Relaxed structures from a DFT study of the I2 stacking fault on (0001) in a random wurtzite Al0.667In0.333N alloy

They can include metastable forms and reference structures, such as a clean host or a free molecule. Learned potentials proposed many of the starting structures, and made any amorphous part.

The alloy (Al48In24N72), relaxed in r2SCAN:
144
Lattice="9.7423 -5.6247 0 0 11.2494 0 -1.6237 -0.9375 15.7443" pbc="T T T"
Al 4.857 2.818 0.216
In 9.652 -5.522 0.341
Al 6.464 -0.03 0.29
In 7.997 2.747 0.315
Al 1.666 2.835 0.288
In 0.013 5.506 0.323
Al 3.337 5.605 0.265
In 1.751 8.403 0.302
Al 4.874 -2.844 0.381
Al 8.078 -2.788 0.352
Al 3.278 0.047 0.393
Al 6.412 5.626 0.365
N 5.066 2.946 2.096
N 6.721 0.081 2.167
N 1.496 2.757 2.206
N 3.251 5.809 2.216
N 4.732 -2.876 2.288
N 8.245 -2.873 2.251
N 3.111 -0.08 2.32
N 6.487 5.64 2.314
N 1.729 8.325 2.425
N -0.078 0.144 2.474
N 7.986 2.724 2.458
N 0.035 5.605 2.479
In 3.259 3.77 2.833
Al 1.567 0.961 2.889
In 4.937 0.985 2.913
Al -0.015 3.726 2.946
Al 4.88 6.58 2.918
Al 8.061 -4.631 2.957
Al 3.218 -1.947 2.975
In 6.51 -1.878 2.959
Al 8.171 0.928 3.024
Al 6.518 3.805 2.973
Al 1.63 6.543 2.984
In 0.003 9.356 3.041
N 1.622 0.962 4.732
N 5.041 6.634 4.84
N 7.964 -4.542 4.857
N 3.221 -2.101 4.894
N 3.439 3.662 4.925
N -0.158 3.831 4.853
N 6.563 3.808 4.933
N 1.469 6.569 4.888
N 8.124 0.947 4.952
N 6.488 -1.808 5.124
N 5.1 1.063 5.067
N -0.017 9.196 5.163
Al 4.895 -2.83 5.496
In 3.298 -0.03 5.509
Al -0.061 5.621 5.538
Al 6.545 5.664 5.532
Al 8.112 -2.781 5.564
In -0.055 0.03 5.599
Al 6.588 0.049 5.611
Al 8.093 2.769 5.618
In 1.609 2.86 5.636
Al 4.989 2.895 5.588
In 3.275 5.664 5.571
Al 1.577 8.323 5.617
N 4.845 -2.835 7.349
N 8.37 -2.932 7.46
N 6.661 0.117 7.489
N 4.859 3.099 7.469
N -0.019 5.546 7.49
N 6.715 5.587 7.492
N 3.082 0.133 7.608
N 8.095 2.797 7.57
N 1.443 8.271 7.557
N 0.056 -0.008 7.739
N 3.053 5.525 7.681
N 1.641 2.816 7.78
In 6.592 -1.915 8.113
Al 8.213 0.932 8.134
Al 6.512 3.773 8.112
Al -0.042 9.367 8.149
Al 8.236 -4.686 8.203
In 3.18 -1.881 8.224
In 4.889 1.079 8.191
Al 0.042 3.739 8.23
Al 1.51 6.454 8.197
In 4.868 6.495 8.218
Al 1.591 0.986 8.306
Al 3.226 3.754 8.272
N 8.289 0.794 10.027
N 6.273 3.664 9.992
N 8.28 -4.571 10.131
N 1.574 6.341 10.1
N 0.002 9.553 10.056
N 6.524 -2.107 10.238
N 1.66 0.989 10.2
N 0.018 3.725 10.176
N 3.219 3.732 10.201
N 4.74 1.055 10.319
N 4.635 6.652 10.35
N 3.427 -1.726 10.358
Al 0.083 0.084 10.729
Al 8.189 -2.782 10.816
In 6.485 -0.052 10.847
Al 1.624 2.815 10.81
In 8.064 2.789 10.751
Al 0.02 5.533 10.807
Al 3.148 5.545 10.811
In 6.496 5.643 10.768
In 1.65 8.371 10.774
Al 4.896 -2.8 10.885
Al 3.219 0.1 10.868
Al 4.777 2.849 10.853
N 0.187 0.102 12.627
N 5.048 -2.751 12.746
N 8.154 -2.555 12.727
N 3.072 5.461 12.715
N 3.222 0.196 12.761
N 1.608 2.826 12.765
N 4.809 2.814 12.794
N -0.028 5.618 12.767
N 7.909 2.681 12.895
N 6.528 5.416 12.865
N 1.641 8.202 12.88
N 6.451 0.014 12.989
In 8.162 -4.586 13.387
Al 6.517 -1.833 13.449
Al 8.093 0.874 13.422
Al 1.649 1.014 13.413
Al 4.826 0.965 13.405
Al 3.203 3.701 13.411
Al 0.057 3.789 13.388
Al 1.606 6.425 13.416
In -0.047 9.378 13.404
In 3.269 -1.82 13.495
Al 6.383 3.661 13.459
In 4.796 6.503 13.481
N 4.651 0.798 15.298
N 8.138 0.913 15.284
N 0.212 3.678 15.33
N 6.276 3.824 15.345
N 1.848 6.428 15.315
N 6.315 -1.976 15.351
N 1.616 0.942 15.415
N 3.261 3.728 15.373
N 8.111 -4.41 15.497
N 0.121 -1.729 15.513
N 3.22 -1.905 15.67
N 4.859 6.556 15.652

The alloy (Al48In24N72), relaxed in r2SCAN:
144
Lattice="9.7423 -5.6247 0 0 11.2494 0 0 1.8749 15.742" pbc="T T T"
Al 3.267 5.625 0.248
In 3.362 0.039 0.324
Al 6.554 -0.006 0.334
Al 9.74 -0.007 0.268
Al 8.073 2.747 0.262
Al 4.905 2.826 0.278
In 1.634 2.94 0.29
Al 6.451 5.603 0.285
Al 8.038 -2.754 0.41
In 9.53 5.598 0.391
In 1.627 8.337 0.358
Al 4.926 8.43 0.368
N 8.328 2.864 2.148
N 4.726 2.694 2.226
N 0.151 5.532 2.183
N 3.102 5.542 2.169
N 6.667 5.724 2.157
N 8.104 -2.771 2.347
N 6.397 -0.049 2.257
N 4.849 8.62 2.299
N 3.348 -0.1 2.444
N 1.572 2.944 2.43
N 9.572 5.534 2.522
N 1.644 8.409 2.509
In 4.854 6.565 2.845
Al 6.499 -1.841 2.935
Al 9.707 -1.834 2.936
Al 3.207 3.751 2.86
In 6.542 3.753 2.908
Al 1.609 6.521 2.93
In 1.608 0.915 3.041
Al 4.857 0.857 2.954
In 8.177 0.908 2.953
Al 8.112 6.622 3.009
Al 0.029 9.353 3.031
Al 3.233 9.365 3.01
N 3.265 3.762 4.707
N 9.606 -1.735 4.842
N 1.468 6.629 4.843
N 6.667 -1.794 4.853
N 4.857 0.712 4.882
N 5.05 6.468 4.936
N 3.085 9.388 4.908
N 8.174 6.628 4.956
N -0.001 9.377 4.958
N 8.124 0.995 5.119
N 6.718 3.863 5.063
N 1.604 0.763 5.167
Al 8.173 -2.766 5.534
Al 6.525 -0.014 5.5
In 4.924 2.772 5.524
Al 1.558 8.427 5.534
Al 3.202 -0.108 5.617
In 1.583 2.843 5.599
Al 8.209 2.854 5.607
Al 0.001 5.647 5.564
Al 9.712 5.582 5.616
In 3.229 5.656 5.639
Al 6.603 5.702 5.589
In 4.897 8.477 5.566
N 6.471 -0.017 7.354
N 8.341 -2.845 7.495
N 8.283 2.927 7.481
N 0.256 5.502 7.459
N 6.48 5.91 7.469
N 1.605 8.355 7.486
N 3.072 -0.159 7.56
N 4.705 2.943 7.62
N 9.719 5.61 7.569
N 1.685 2.807 7.741
N 4.679 8.34 7.679
N 3.264 5.627 7.785
Al 1.581 0.931 8.149
In 8.224 0.9 8.111
Al 8.134 6.586 8.108
Al 0.091 9.367 8.125
In 6.492 -1.941 8.222
In 4.81 0.931 8.242
Al 0.118 3.751 8.206
In 6.52 3.892 8.188
Al 1.664 6.554 8.23
Al 3.136 9.267 8.19
Al 3.217 3.799 8.317
Al 4.851 6.571 8.271
N 7.893 6.473 9.989
N 0.159 9.228 10.012
N 1.622 1.116 10.059
N 0.16 3.863 10.134
N 3.198 9.158 10.094
N 8.162 0.713 10.228
N 3.29 3.807 10.216
N 1.634 6.55 10.176
N 4.842 6.554 10.202
N 6.377 3.873 10.308
N 6.263 -1.787 10.36
N 5.067 1.086 10.384
Al 1.706 2.898 10.732
In 9.681 5.589 10.744
In 8.122 -2.808 10.775
In 3.272 -0.066 10.769
Al 0.07 5.651 10.818
Al 3.24 5.651 10.802
Al 1.634 8.368 10.799
Al 4.766 8.364 10.822
Al 6.554 0.007 10.887
In 8.108 2.759 10.866
Al 4.868 2.926 10.869
Al 6.394 5.661 10.855
N 1.81 2.919 12.632
N 6.751 0.046 12.745
N 3.205 5.687 12.748
N 0.039 5.862 12.73
N 4.678 8.288 12.736
N 4.892 3.033 12.763
N 6.406 5.622 12.796
N 1.575 8.486 12.752
N 8.144 -3.068 12.873
N 3.274 -0.216 12.878
N 9.517 5.46 12.884
N 8.062 2.815 13.005
Al 3.297 3.866 13.331
In 1.554 0.927 13.375
In 4.951 0.987 13.392
In 0.021 3.823 13.402
Al 4.807 6.519 13.422
Al 1.642 6.669 13.351
Al 3.219 9.268 13.445
In 6.431 -1.935 13.465
Al 8.184 0.984 13.504
Al 9.687 3.678 13.469
Al 6.474 3.797 13.475
Al 7.996 6.423 13.458
N 3.392 3.886 15.234
N 7.866 6.397 15.344
N 1.634 6.817 15.26
N 9.585 3.646 15.366
N 6.465 3.716 15.443
N 4.854 6.553 15.408
N 3.447 9.292 15.376
N 9.553 -1.747 15.516
N 5.102 0.827 15.509
N 8.14 0.934 15.46
N 1.583 0.976 15.476
N 6.494 9.354 15.62

The alloy (Al48In24N72), relaxed in r2SCAN:
144
Lattice="9.7423 -5.6247 0 0 11.2494 0 1.6237 -0.9375 15.7421" pbc="T T T"
Al 4.891 2.825 0.241
In 4.93 -2.842 0.317
Al 9.708 -0.063 0.253
Al 6.557 0.025 0.344
In 3.216 0.158 0.33
Al 1.615 2.837 0.296
Al 8.112 2.8 0.256
In 3.239 5.506 0.312
Al 6.562 5.593 0.325
In 1.495 8.385 0.35
Al 8.134 -2.82 0.384
Al 9.638 5.656 0.423
N 8.314 2.931 2.129
N 0.223 5.675 2.139
N 1.778 2.744 2.205
N 4.727 2.74 2.165
N 7.992 -2.861 2.293
N 6.38 -0.097 2.283
N 6.484 5.793 2.268
N 9.717 -5.594 2.355
N 4.96 8.325 2.441
N 3.186 0.151 2.467
N 3.275 5.602 2.472
N 1.482 8.343 2.487
In 6.492 3.745 2.836
Al 8.114 -4.66 2.941
Al 1.577 0.993 2.946
Al 4.835 0.952 2.871
In 8.194 0.963 2.913
Al 3.239 3.721 2.931
Al 6.464 -1.95 2.97
In 9.785 -1.9 2.955
Al 9.758 3.807 2.994
Al 1.667 6.54 3.018
Al 4.866 6.542 2.998
In 3.239 9.365 3.048
N 4.889 0.961 4.717
N 1.478 1.084 4.848
N 3.095 3.826 4.842
N 8.285 -4.61 4.858
N 6.469 -2.1 4.895
N 6.682 3.656 4.929
N 9.809 3.81 4.944
N 1.628 6.565 4.947
N 4.711 6.57 4.901
N 9.742 -1.814 5.121
N 8.35 1.058 5.066
N 3.23 9.201 5.17
Al 9.795 -5.58 5.531
Al 8.142 -2.827 5.502
In 6.552 -0.034 5.518
Al 3.184 5.617 5.537
In 3.204 0.036 5.592
Al 9.837 0.045 5.607
Al 1.623 2.842 5.56
In 4.856 2.853 5.642
Al 8.235 2.893 5.588
In 6.519 5.66 5.574
Al 4.825 8.326 5.621
Al 1.598 8.392 5.615
N 8.09 -2.829 7.358
N 9.966 -5.659 7.49
N 9.907 0.116 7.482
N 1.88 2.692 7.453
N 8.107 3.102 7.467
N 3.228 5.544 7.489
N 6.332 0.137 7.617
N 4.694 8.276 7.567
N 1.602 8.42 7.564
N 3.312 -0.004 7.732
N 6.303 5.529 7.689
N 4.89 2.819 7.787
In 9.846 -1.913 8.108
Al 9.763 3.773 8.105
Al 1.714 6.556 8.128
Al 3.201 9.371 8.145
In 6.431 -1.873 8.241
Al 1.747 0.938 8.195
In 8.144 1.085 8.189
Al 3.286 3.739 8.229
Al 4.756 6.455 8.197
In 8.121 6.496 8.225
Al 4.84 0.989 8.316
Al 6.479 3.758 8.276
N 9.529 3.662 9.983
N 1.777 6.413 10.015
N 3.233 -1.689 10.053
N 1.792 1.048 10.115
N 4.81 6.343 10.105
N 9.776 -2.107 10.225
N 4.908 1.001 10.214
N 3.248 3.724 10.173
N 6.475 3.739 10.208
N 8.001 1.069 10.312
N 6.681 -1.711 10.39
N 7.894 6.647 10.367
Al 3.327 0.088 10.74
In 9.774 -5.621 10.765
Al 1.681 2.817 10.815
Al 4.864 2.843 10.802
Al 3.242 5.531 10.797
Al 6.388 5.552 10.812
In 1.564 8.398 10.759
In 4.88 8.384 10.755
Al 8.163 -2.8 10.886
In 9.724 -0.06 10.858
Al 6.484 0.138 10.878
Al 8.044 2.857 10.861
N 3.44 0.107 12.64
N 8.327 -2.756 12.748
N 4.838 2.895 12.747
N 1.623 2.995 12.724
N 6.294 5.484 12.724
N 3.162 5.608 12.75
N 6.503 0.276 12.776
N 8.094 2.834 12.806
N 9.83 5.369 12.855
N 1.412 8.249 12.898
N 4.866 8.238 12.862
N 9.667 -0.021 12.994
In 6.536 -1.781 13.365
Al 4.897 1.092 13.354
Al 6.477 3.712 13.392
Al 3.224 3.779 13.365
Al 4.784 6.449 13.368
In 8.084 6.475 13.383
In 3.16 9.374 13.415
Al 9.78 -1.852 13.497
In 1.675 0.989 13.5
Al 8.113 1.002 13.476
Al 9.685 3.641 13.515
Al 1.55 6.457 13.456
N 4.836 6.523 15.241
N 11.17 0.778 15.34
N 4.859 1.21 15.269
N 3.067 3.65 15.286
N 6.689 3.679 15.333
N 8.116 0.945 15.447
N 9.73 -1.928 15.463
N 3.045 -1.75 15.532
N 6.636 -1.744 15.488
N 9.744 3.716 15.451
N 8.326 6.439 15.502
N 1.628 0.949 15.658

The alloy (Al48In24N72), relaxed in r2SCAN:
144
Lattice="9.7423 -5.6247 0 0 11.2494 0 0 -1.8749 15.7347" pbc="T T T"
Al 4.925 0.996 0.227
Al 3.245 3.748 0.22
In 3.403 -1.925 0.317
Al 6.544 -1.887 0.347
Al 9.71 -1.844 0.319
Al 8.085 0.936 0.281
Al 6.459 3.774 0.276
In 1.618 6.431 0.281
Al 8.025 6.559 0.341
In 1.65 1.075 0.383
In 9.602 3.755 0.357
Al 4.901 6.468 0.358
N 4.683 0.876 2.095
N 8.124 -4.845 2.234
N 6.353 -1.998 2.245
N 8.278 1.071 2.228
N 3.071 3.839 2.167
N 6.648 3.819 2.203
N 0.1 3.89 2.233
N 4.855 6.46 2.315
N 1.63 6.419 2.398
N 3.403 -1.837 2.462
N 1.583 1.003 2.521
N 9.635 3.875 2.496
In 4.845 2.852 2.817
Al 3.209 0.015 2.9
In 6.488 0.036 2.9
Al 1.579 2.9 2.939
Al 3.213 5.591 2.934
Al 6.545 5.596 2.901
Al 9.704 -5.566 2.997
Al 4.863 -2.94 2.962
In 8.161 -2.839 2.957
Al 8.136 2.863 2.984
Al 0.013 5.66 2.962
In 1.628 8.423 3.047
N 3.254 0.012 4.745
N 6.683 5.681 4.831
N 9.606 -5.473 4.893
N 4.85 -3.09 4.889
N 9.722 0.035 4.914
N 5.047 2.726 4.916
N 8.176 2.85 4.946
N 1.453 2.957 4.851
N 3.079 5.632 4.854
N 8.117 -2.752 5.13
N 6.692 0.113 5.063
N 1.603 8.249 5.175
Al 6.532 -3.787 5.504
In 4.914 -1.013 5.513
Al 1.542 4.722 5.547
Al 8.181 4.717 5.547
In 1.578 -0.919 5.619
Al 8.199 -0.883 5.593
Al 9.707 1.834 5.634
Al 0.003 1.924 5.574
In 3.21 1.931 5.617
Al 6.593 1.949 5.586
In 4.891 4.734 5.55
Al 3.198 7.372 5.623
N 6.47 -3.775 7.354
N 8.287 -0.813 7.473
N 0.261 1.76 7.464
N 6.478 2.163 7.465
N 1.599 4.622 7.493
N 8.341 4.647 7.5
N 4.706 -0.817 7.614
N 9.72 1.859 7.582
N 3.07 7.333 7.566
N 4.67 4.59 7.667
N 1.685 -0.951 7.752
N 3.261 1.878 7.772
In 8.22 -2.844 8.098
Al 8.132 2.832 8.114
Al 0.088 5.621 8.144
In 4.811 -2.824 8.245
Al 0.123 0.002 8.202
In 6.514 0.143 8.176
Al 1.668 2.807 8.229
Al 3.133 5.516 8.201
In 6.488 5.55 8.213
Al 1.583 8.427 8.162
Al 3.219 0.048 8.308
Al 4.847 2.819 8.26
N 7.899 2.728 9.992
N 0.162 5.477 10.035
N 0.169 0.11 10.124
N 3.192 5.4 10.106
N 1.628 8.612 10.073
N 8.157 -3.04 10.215
N 3.292 0.055 10.208
N 1.637 2.79 10.175
N 4.846 2.799 10.19
N 6.381 0.131 10.302
N 6.258 5.716 10.345
N 5.066 -2.659 10.39
Al 1.711 -0.851 10.74
In 9.68 1.846 10.759
Al 0.063 1.891 10.805
Al 3.249 1.892 10.797
Al 1.632 4.593 10.814
Al 4.772 4.606 10.809
In 8.126 4.708 10.754
In 3.277 7.428 10.776
Al 6.552 -3.745 10.884
In 8.101 -0.997 10.859
Al 4.87 -0.812 10.866
Al 6.404 1.919 10.853
N 1.82 -0.831 12.649
N 6.743 -3.704 12.744
N 3.227 1.914 12.74
N 0.013 2.084 12.706
N 4.689 4.523 12.71
N 4.91 -0.687 12.759
N 6.435 1.9 12.801
N 8.152 4.474 12.839
N 1.571 4.667 12.785
N 9.523 1.727 12.905
N 3.291 7.262 12.891
N 8.065 -0.935 12.999
In 4.96 -2.732 13.367
In 0.026 0.07 13.438
Al 3.313 0.108 13.363
Al 1.631 2.804 13.356
Al 4.817 2.769 13.419
Al 3.219 5.473 13.415
In 1.58 8.421 13.386
Al 8.179 -2.768 13.498
Al 9.691 -0.074 13.451
Al 6.5 0.081 13.468
Al 8.011 2.741 13.462
In 6.419 5.559 13.457
N 9.613 -0.106 15.319
N 3.422 0.098 15.282
N 1.599 2.547 15.255
N 7.896 2.926 15.339
N 3.417 5.443 15.303
N 6.515 0.058 15.422
N 4.851 2.788 15.393
N 8.128 -2.811 15.457
N 5.123 -2.686 15.481
N 1.637 8.449 15.485
N 9.523 -5.527 15.563
N 6.44 5.628 15.61

The alloy (Al48In24N72), relaxed in r2SCAN:
144
Lattice="9.7423 -5.6247 0 0 11.2494 0 1.6237 0.9375 15.7397" pbc="T T T"
Al 8.014 0.876 0.229
Al 6.398 3.748 0.196
Al 9.7 -1.893 0.289
Al 4.977 1.012 0.296
Al 3.266 3.758 0.251
In 1.625 6.468 0.296
Al 4.868 6.504 0.31
Al 8.068 6.586 0.348
In 3.37 9.299 0.316
Al 6.572 -1.893 0.401
In 1.652 1.083 0.384
In 9.647 3.757 0.351
N 6.317 3.671 2.072
N 9.749 -1.988 2.196
N 7.929 0.818 2.158
N 4.986 1.006 2.215
N 3.188 3.803 2.225
N 4.697 6.619 2.23
N 6.507 -1.958 2.341
N 8.296 6.617 2.261
N 1.709 6.68 2.423
N 3.272 9.208 2.439
N 1.546 1.089 2.518
N 9.915 3.88 2.489
Al 4.797 2.827 2.781
In 6.491 5.636 2.831
Al 8.184 -2.829 2.902
Al 6.435 -0.095 2.887
In 8.085 2.823 2.938
Al 1.598 2.909 2.941
Al 3.211 5.658 2.935
In 3.284 -0.012 3.01
In 9.707 -0.012 2.98
Al 4.859 8.385 2.96
Al 9.793 5.704 3.053
Al 1.67 8.465 3.067
N 4.839 2.817 4.641
N 8.313 -2.741 4.833
N 6.444 -0.246 4.835
N 1.495 2.992 4.851
N 6.683 5.518 4.929
N 3.095 5.728 4.853
N 4.72 8.429 4.876
N 9.819 5.688 4.997
N 1.627 8.463 4.995
N 3.237 -0.182 5.146
N 9.72 0.068 5.148
N 8.303 2.915 5.098
Al 8.128 -0.957 5.492
In 6.498 1.816 5.495
Al 9.817 -3.693 5.551
Al 4.82 -1.066 5.612
In 3.188 1.896 5.595
Al 9.82 1.931 5.624
Al 1.62 4.742 5.573
In 4.845 4.711 5.609
Al 8.232 4.761 5.603
Al 3.186 7.505 5.565
In 6.533 7.53 5.554
Al 1.608 10.278 5.654
N 8.071 -0.955 7.342
N 9.969 -3.774 7.504
N 9.907 1.998 7.502
N 1.877 4.575 7.465
N 8.107 4.978 7.479
N 3.229 7.425 7.505
N 4.69 -1.102 7.558
N 6.315 2.005 7.596
N 1.611 10.304 7.594
N 3.306 1.866 7.736
N 6.298 7.401 7.671
N 4.886 4.686 7.765
In 9.83 -0.04 8.098
Al 9.762 5.652 8.116
Al 1.716 8.435 8.148
In 8.109 -2.877 8.209
Al 3.209 -0.005 8.167
In 6.422 0 8.236
Al 1.748 2.82 8.207
In 8.126 2.954 8.179
Al 3.292 5.616 8.229
Al 4.76 8.329 8.201
Al 4.836 2.863 8.307
Al 6.471 5.629 8.262
N 9.528 5.54 9.995
N 1.79 8.295 10.039
N 3.254 0.178 10.078
N 1.797 2.92 10.13
N 4.816 8.218 10.108
N 9.779 -0.234 10.218
N 4.918 2.868 10.203
N 3.264 5.602 10.174
N 6.468 5.61 10.193
N 7.883 -2.717 10.339
N 8.001 2.943 10.309
N 6.693 0.159 10.372
Al 3.343 1.963 10.743
In 9.744 -3.729 10.755
In 4.913 -1 10.775
In 9.73 1.814 10.848
Al 1.692 4.705 10.803
Al 4.871 4.701 10.803
Al 3.256 7.405 10.815
Al 6.398 7.423 10.801
In 1.563 10.283 10.772
Al 8.167 -0.929 10.884
Al 6.49 1.995 10.869
Al 8.03 4.735 10.855
N 3.465 1.984 12.647
N 8.349 -0.891 12.745
N 1.647 4.897 12.704
N 6.317 7.345 12.696
N 9.765 -3.973 12.842
N 6.527 2.108 12.759
N 4.845 4.721 12.751
N 8.059 4.716 12.805
N 3.188 7.479 12.789
N 4.93 -1.162 12.885
N 1.403 10.16 12.929
N 9.692 1.866 12.988
In 3.213 -0.012 13.369
In 6.589 0.083 13.436
In 1.658 2.87 13.394
Al 4.95 2.917 13.392
Al 8.121 2.884 13.435
Al 3.257 5.619 13.379
Al 6.43 5.595 13.402
Al 4.838 8.293 13.383
In 8.045 -2.875 13.471
Al 9.804 0.028 13.478
Al 9.635 5.552 13.488
Al 1.562 8.354 13.472
N 5.022 8.268 15.247
N 5.077 2.908 15.334
N 8.131 2.857 15.349
N 3.228 5.373 15.303
N 9.753 -0.041 15.417
N 11.199 2.683 15.359
N 6.451 5.632 15.353
N 9.519 5.733 15.395
N 11.172 -2.74 15.492
N 3.276 0.036 15.457
N 6.745 0.121 15.575
N 8.075 8.441 15.637

The alloy (Al48In24N72), relaxed in r2SCAN:
144
Lattice="9.7423 -5.6247 0 0 11.2494 0 -1.6237 0.9375 15.7381" pbc="T T T"
Al 3.259 3.725 0.158
Al 6.568 -1.884 0.335
Al 9.688 -1.856 0.334
Al 8.055 0.923 0.263
Al 4.918 0.987 0.287
In 9.611 3.709 0.322
Al 6.458 3.793 0.296
In 1.589 6.455 0.294
Al 4.946 6.508 0.307
In 1.696 1.053 0.363
Al 8.02 6.607 0.358
In 3.374 9.299 0.379
N 3.072 3.67 2.042
N 6.51 -2.019 2.231
N 4.684 0.83 2.195
N 8.191 1.043 2.197
N 6.66 3.869 2.231
N 5.034 6.613 2.231
N 8.022 -4.584 2.281
N -0.048 3.811 2.279
N 1.456 6.635 2.434
N 0.002 9.214 2.438
N 1.767 1.005 2.491
N 3.254 9.267 2.543
Al 8.104 -2.779 2.9
In 6.492 -0.02 2.941
In 4.868 2.848 2.892
Al 1.566 2.863 2.851
In 3.263 5.622 2.863
Al -0.082 5.67 2.933
Al 6.552 5.673 2.943
Al 4.953 -2.852 2.95
Al 3.222 -0.098 3.006
Al 8.128 2.814 2.963
Al 1.579 8.412 3.042
In -0.018 11.242 3.018
N 1.609 2.879 4.701
N 8.004 -2.682 4.818
N -0.205 5.743 4.845
N 5.083 -2.758 4.87
N 3.217 -0.24 4.927
N 8.093 2.831 4.916
N 6.582 5.666 4.915
N 1.441 8.453 4.938
N 3.439 5.536 4.955
N 6.477 0.056 5.12
N 5.07 2.931 5.055
N -0.023 11.075 5.153
Al 6.584 -3.725 5.535
Al 4.898 -0.967 5.518
In 3.267 1.847 5.502
Al 8.102 -0.912 5.553
In -0.032 1.903 5.606
Al 6.568 1.922 5.593
Al 8.094 4.641 5.623
In 1.576 4.772 5.622
Al 4.993 4.767 5.586
Al -0.099 7.514 5.559
In 3.275 7.552 5.562
Al 1.564 10.202 5.647
N 8.373 -1.064 7.448
N 4.846 -0.962 7.366
N 6.732 -3.793 7.491
N 6.66 1.996 7.472
N 4.869 4.98 7.466
N -0.033 7.424 7.502
N 3.077 2.013 7.605
N 8.101 4.669 7.575
N 1.439 10.154 7.58
N 0.067 1.864 7.743
N 3.051 7.406 7.679
N 1.636 4.696 7.775
In 6.6 -0.035 8.098
Al 8.203 2.808 8.146
Al 6.519 5.644 8.115
Al 8.246 -2.813 8.2
In 3.185 0.002 8.231
In 4.89 2.959 8.175
Al 0.037 5.613 8.23
Al 1.506 8.329 8.199
In 4.874 8.361 8.213
Al -0.043 11.243 8.168
Al 1.594 2.868 8.311
Al 3.228 5.633 8.261
N 8.277 2.668 10.037
N 6.279 5.541 9.992
N 8.292 -2.701 10.12
N 0.001 0.177 10.078
N 1.566 8.215 10.105
N 6.535 -0.228 10.215
N 1.668 2.869 10.212
N 0.011 5.6 10.176
N 3.224 5.61 10.194
N 4.755 2.948 10.299
N 4.639 8.529 10.35
N 3.44 0.158 10.372
Al 0.087 1.962 10.743
In 6.51 -3.729 10.754
Al 8.182 -0.923 10.807
Al 1.624 4.706 10.801
In 8.056 4.66 10.769
Al 0.008 7.406 10.812
Al 3.145 7.42 10.804
In 1.659 10.244 10.774
Al 4.922 -0.922 10.876
In 6.471 1.817 10.853
Al 3.249 1.997 10.863
Al 4.784 4.734 10.857
N 0.198 1.978 12.649
N 5.105 -0.869 12.735
N 8.131 -0.733 12.708
N 3.061 7.338 12.706
N 3.292 2.114 12.752
N 1.601 4.727 12.752
N 4.816 4.717 12.81
N 6.539 7.286 12.838
N -0.055 7.48 12.782
N 7.897 4.542 12.917
N 1.676 10.074 12.89
N 6.429 1.88 12.99
In 3.329 0.082 13.413
Al 8.057 2.73 13.437
Al 1.7 2.909 13.35
Al 0 5.622 13.366
Al 3.198 5.589 13.416
Al 1.592 8.287 13.417
In 4.802 8.384 13.411
In -0.036 11.228 13.383
In 8.153 -2.745 13.45
Al 6.554 0.048 13.485
Al 4.867 2.895 13.476
Al 6.39 5.563 13.483
N 7.96 2.674 15.291
N 1.826 2.885 15.256
N -0.036 5.371 15.276
N 1.784 8.25 15.311
N 6.505 -0.003 15.43
N 4.87 2.877 15.441
N 3.238 5.618 15.388
N 6.284 5.76 15.38
N 4.838 -2.779 15.544
N 0.015 -0.007 15.479
N 3.478 0.114 15.542
N 7.932 -2.73 15.58
